Relaxed structures: F-43m AlP(100) on Pnma Sb2Se3(100)

6 cells of AlP(100) on 2 of Sb2Se3(100), with [011] along [010]; the film is strained by +3.3% and +0.4% in the plane and −1.8% along its normal. The learned potential PET-MAD placed the film on the substrate, for up to three pairs of terminations. DFT then relaxed up to 6 Å on each side of the interface, with the rest of the substrate held and the rest of the film rigid, and the same atoms of each slab alone.

The strained slab of F-43m AlP(100) alone (42 Al and 42 P atoms), relaxed in r2SCAN+rVV10:
84
Lattice="-7.983 0 0 -3.9915 -11.6356 0 0 0 30.24" pbc="T T F"
Al -10.957 -11.533 6.959
P -6.964 -9.844 6.991
P -10.956 -9.342 6.992
Al -6.965 -7.652 6.973
P -2.973 -5.965 6.992
P -6.965 -5.462 6.992
Al -2.974 -3.774 6.96
P -6.964 -2.088 6.991
P -2.974 -1.583 6.991
Al -8.959 -9.596 8.372
Al -4.969 -9.596 8.373
Al -8.96 -5.713 8.373
Al -4.969 -5.713 8.372
Al -4.969 -1.837 8.373
Al -0.977 -1.837 8.372
P -8.972 -11.534 9.762
P -4.957 -11.535 9.762
P -8.948 -7.655 9.76
P -4.98 -7.655 9.759
P -8.973 -3.775 9.761
P -4.957 -3.776 9.762
Al -10.956 -11.533 11.088
Al -6.964 -11.533 11.072
Al -6.965 -7.654 11.087
Al -2.973 -7.654 11.071
Al -6.965 -3.775 11.072
Al -2.974 -3.775 11.087
P -10.957 -9.593 12.444
P -6.966 -9.593 12.444
P -6.966 -5.715 12.444
P -2.974 -5.715 12.444
P -6.966 -1.836 12.444
P -2.974 -1.836 12.444
Al -8.962 -9.592 13.763
Al -4.97 -9.592 13.763
Al -8.962 -5.714 13.763
Al -4.97 -5.714 13.763
Al -4.97 -1.835 13.763
Al -0.979 -1.835 13.763
P -8.961 -11.533 15.126
P -4.97 -11.533 15.126
P -8.961 -7.654 15.126
P -4.97 -7.654 15.126
P -8.961 -3.775 15.126
P -4.97 -3.775 15.126
Al -10.957 -11.531 16.445
Al -6.966 -11.531 16.445
Al -6.966 -7.653 16.445
Al -2.974 -7.653 16.445
Al -6.966 -3.774 16.445
Al -2.974 -3.774 16.445
P -10.957 -9.593 17.808
P -6.966 -9.593 17.808
P -6.966 -5.715 17.808
P -2.974 -5.715 17.808
P -6.966 -1.836 17.808
P -2.974 -1.836 17.808
Al -8.963 -9.588 19.137
Al -4.971 -9.588 19.111
Al -8.962 -5.709 19.111
Al -4.971 -5.71 19.137
Al -4.971 -1.83 19.111
Al -0.98 -1.831 19.137
P -8.963 -11.547 20.489
P -4.972 -11.508 20.487
P -4.972 -7.669 20.489
P -8.963 -7.629 20.487
P -8.963 -3.79 20.489
P -4.972 -3.751 20.487
Al -10.961 -11.519 21.834
Al -6.964 -11.522 21.833
Al -6.97 -7.641 21.834
Al -2.973 -7.643 21.833
Al -6.964 -3.765 21.833
Al -2.978 -3.762 21.834
Al -4.974 -9.58 23.025
Al -8.965 -5.702 23.025
Al -4.974 -1.823 23.025
P -10.77 -9.581 23.226
P -7.161 -9.582 23.223
P -6.779 -5.702 23.226
P -3.169 -5.704 23.223
P -7.161 -1.825 23.223
P -2.787 -1.824 23.226

The interface (42 Al, 42 P, 32 Sb and 48 Se atoms), relaxed in r2SCAN+rVV10:
164
Lattice="-7.983 0 0 -3.9915 -11.6356 0 0 0 57.6" pbc="T T F"
Se -10.981 -9.415 6.889
Se -6.989 -9.415 6.889
Se -8.986 -6.355 7.706
Se -4.995 -6.355 7.706
Sb -8.989 -11.11 7.761
Sb -4.997 -11.11 7.761
Se -6.986 -1.552 8.885
Se -2.994 -1.552 8.885
Sb -6.991 -7.593 8.95
Sb -3 -7.593 8.95
Sb -8.986 -3.757 9.867
Sb -4.995 -3.757 9.867
Se -8.983 -10.143 10.139
Se -4.991 -10.143 10.139
Se -6.989 -5.22 10.97
Se -2.998 -5.22 10.97
Sb -6.99 -0.424 11.213
Sb -2.999 -0.424 11.213
Se -4.989 -2.251 12.038
Se -0.998 -2.251 12.038
Se -6.985 -8.068 12.993
Se -2.994 -8.068 12.993
Sb -8.981 -6.258 13.772
Sb -4.989 -6.258 13.772
Se -8.981 -11.002 13.984
Se -4.989 -11.002 13.984
Se -6.985 -4.331 14.874
Se -2.994 -4.331 14.874
Sb -10.977 -9.64 15.154
Sb -6.985 -9.64 15.154
Sb -4.989 -1.996 15.874
Sb -0.998 -1.996 15.874
Se -8.981 -7.304 16.154
Se -4.989 -7.304 16.154
Se -6.985 -0.633 17.044
Se -2.994 -0.633 17.044
Sb -6.985 -5.378 17.256
Sb -2.994 -5.378 17.256
Se -8.981 -3.567 18.035
Se -4.989 -3.567 18.035
Se -10.977 -9.385 18.989
Se -6.985 -9.385 18.989
Sb -8.981 -11.196 19.769
Sb -4.989 -11.196 19.769
Se -8.981 -6.451 19.981
Se -4.989 -6.451 19.981
Se -6.985 -1.487 20.87
Se -2.994 -1.487 20.87
Sb -6.985 -7.814 21.151
Sb -2.994 -7.814 21.151
Sb -8.981 -3.822 21.87
Sb -4.989 -3.822 21.87
Se -8.981 -10.149 22.151
Se -4.989 -10.149 22.151
Se -6.985 -5.184 23.04
Se -2.994 -5.184 23.04
Sb -6.985 -0.44 23.252
Sb -2.994 -0.44 23.252
Se -4.989 -2.251 24.031
Se -0.998 -2.251 24.031
Se -7.002 -7.99 24.994
Se -3.038 -7.966 25.016
Sb -5.046 -6.162 25.897
Sb -8.875 -5.901 25.911
Se -8.99 -10.941 25.985
Se -4.958 -10.925 26.01
Se -2.978 -4.372 27.047
Se -7.042 -4.34 27.082
Sb -6.99 -9.415 27.17
Sb -11.02 -9.3 27.209
Sb -4.895 -1.475 27.704
Sb -0.907 -1.367 27.702
Se -5.065 -7.475 28.154
Se -8.931 -7.317 28.172
Se -6.876 -0.498 29.181
Se -2.903 -0.486 29.193
Sb -2.915 -5.43 29.4
Sb -8.033 -5.059 29.819
Se -4.912 -3.584 30
P -4.625 -10.058 31.46
P -8.576 -7.109 31.543
Se -8.57 -2.7 31.535
P -4.595 -2.179 31.741
Al -6.582 -2.676 32.906
Al -2.599 -2.707 32.877
Al -11.142 -10.473 33.088
Al -6.093 -10.479 33.083
Al -10.139 -6.667 33.132
Al -7.059 -6.676 33.173
P -6.588 -4.663 34.278
P -2.634 -4.671 34.272
P -2.606 -0.792 34.329
P -10.591 -8.58 34.409
P -6.624 -8.595 34.428
P -6.638 -0.77 34.35
Al -8.604 -4.673 35.627
Al -4.613 -4.688 35.637
Al -4.618 -0.778 35.64
Al -4.613 -8.533 35.728
Al -0.635 -0.799 35.688
Al -8.612 -8.584 35.753
P -8.61 -6.595 37.043
P -8.611 -2.752 37.034
P -4.617 -2.736 37.009
P -8.61 -10.525 37.074
P -4.619 -10.495 37.061
P -4.617 -6.589 37.056
Al -10.606 -10.494 38.368
Al -6.614 -10.494 38.368
Al -6.614 -6.616 38.368
Al -2.623 -6.616 38.368
Al -6.614 -2.737 38.368
Al -2.623 -2.737 38.368
P -10.605 -8.556 39.731
P -6.614 -8.556 39.731
P -6.614 -4.678 39.731
P -2.623 -4.678 39.731
P -6.614 -0.799 39.731
P -2.623 -0.799 39.731
Al -8.61 -8.555 41.05
Al -4.618 -8.555 41.05
Al -8.61 -4.677 41.05
Al -4.618 -4.677 41.05
Al -4.618 -0.798 41.05
Al -0.627 -0.798 41.05
P -8.61 -10.496 42.413
P -4.618 -10.496 42.413
P -8.61 -6.617 42.413
P -4.618 -6.617 42.413
P -8.61 -2.739 42.413
P -4.618 -2.739 42.413
Al -10.606 -10.494 43.732
Al -6.614 -10.494 43.732
Al -6.614 -6.616 43.732
Al -2.623 -6.616 43.732
Al -6.614 -2.737 43.732
Al -2.623 -2.737 43.732
P -10.607 -8.555 45.073
P -6.617 -8.555 45.109
P -6.615 -4.677 45.073
P -2.626 -4.676 45.109
P -6.617 -0.797 45.109
P -2.624 -0.798 45.073
Al -4.59 -8.55 46.399
Al -8.643 -8.549 46.405
Al -8.582 -4.671 46.399
Al -4.651 -4.67 46.405
Al -4.59 -0.793 46.399
Al -0.66 -0.792 46.405
P -8.612 -10.492 47.776
P -4.624 -10.486 47.78
P -8.615 -6.607 47.78
P -4.62 -6.614 47.776
P -8.612 -2.735 47.776
P -4.624 -2.729 47.78
Al -10.607 -10.981 48.994
Al -6.619 -9.985 48.996
Al -6.616 -7.103 48.994
Al -2.627 -6.106 48.996
Al -2.624 -3.224 48.994
Al -6.619 -2.228 48.996
P -6.658 -8.543 50.684
P -2.666 -4.664 50.684
P -6.658 -0.786 50.684

The strained slab of F-43m AlP(100) alone (42 Al and 42 P atoms), relaxed in r2SCAN+rVV10:
84
Lattice="-7.983 0 0 -3.9915 -11.6356 0 0 0 33.6" pbc="T T F"
P -4.627 -10.501 7.172
P -8.619 -6.623 7.171
P -4.627 -2.745 7.172
Al -11.147 -10.49 8.822
Al -6.091 -10.49 8.821
Al -10.082 -6.612 8.821
Al -7.156 -6.612 8.821
Al -6.091 -2.734 8.821
Al -3.165 -2.733 8.822
P -10.616 -8.55 10.086
P -6.622 -8.55 10.085
P -6.624 -4.673 10.085
P -2.631 -4.673 10.085
P -6.622 -0.794 10.085
P -2.633 -0.793 10.085
Al -8.619 -8.576 11.424
Al -4.628 -8.527 11.426
Al -4.628 -4.697 11.424
Al -8.619 -4.648 11.426
Al -4.627 -0.769 11.426
Al -0.636 -0.819 11.424
P -8.619 -10.49 12.803
P -4.627 -10.491 12.777
P -8.619 -6.612 12.777
P -4.627 -6.611 12.803
P -8.619 -2.733 12.803
P -4.627 -2.733 12.777
Al -10.614 -10.49 14.109
Al -6.623 -10.49 14.109
Al -6.623 -6.611 14.109
Al -2.632 -6.611 14.109
Al -6.623 -2.733 14.109
Al -2.632 -2.733 14.109
P -10.614 -8.552 15.472
P -6.623 -8.552 15.472
P -6.623 -4.673 15.472
P -2.631 -4.673 15.472
P -6.623 -0.795 15.472
P -2.631 -0.795 15.472
Al -8.619 -8.55 16.791
Al -4.627 -8.55 16.791
Al -8.619 -4.672 16.791
Al -4.627 -4.672 16.791
Al -4.627 -0.793 16.791
Al -0.636 -0.793 16.791
P -8.619 -10.491 18.154
P -4.627 -10.491 18.154
P -8.619 -6.612 18.154
P -4.627 -6.612 18.154
P -8.619 -2.734 18.154
P -4.627 -2.734 18.154
Al -10.614 -10.49 19.473
Al -6.623 -10.49 19.473
Al -6.623 -6.611 19.473
Al -2.632 -6.611 19.473
Al -6.623 -2.733 19.473
Al -2.632 -2.733 19.473
P -10.616 -8.55 20.814
P -6.626 -8.55 20.85
P -6.624 -4.672 20.814
P -2.635 -4.671 20.85
P -6.626 -0.793 20.85
P -2.633 -0.793 20.814
Al -8.652 -8.544 22.145
Al -4.599 -8.546 22.14
Al -8.591 -4.667 22.14
Al -4.66 -4.666 22.145
Al -4.599 -0.788 22.14
Al -0.669 -0.787 22.145
P -8.621 -10.488 23.517
P -4.633 -10.481 23.521
P -8.624 -6.603 23.521
P -4.629 -6.609 23.517
P -8.621 -2.73 23.517
P -4.633 -2.724 23.521
Al -10.616 -10.977 24.735
Al -6.628 -9.98 24.737
Al -6.625 -7.098 24.735
Al -2.636 -6.101 24.737
Al -2.633 -3.22 24.735
Al -6.628 -2.223 24.737
P -6.667 -8.538 26.425
P -2.675 -4.66 26.425
P -6.667 -0.781 26.425
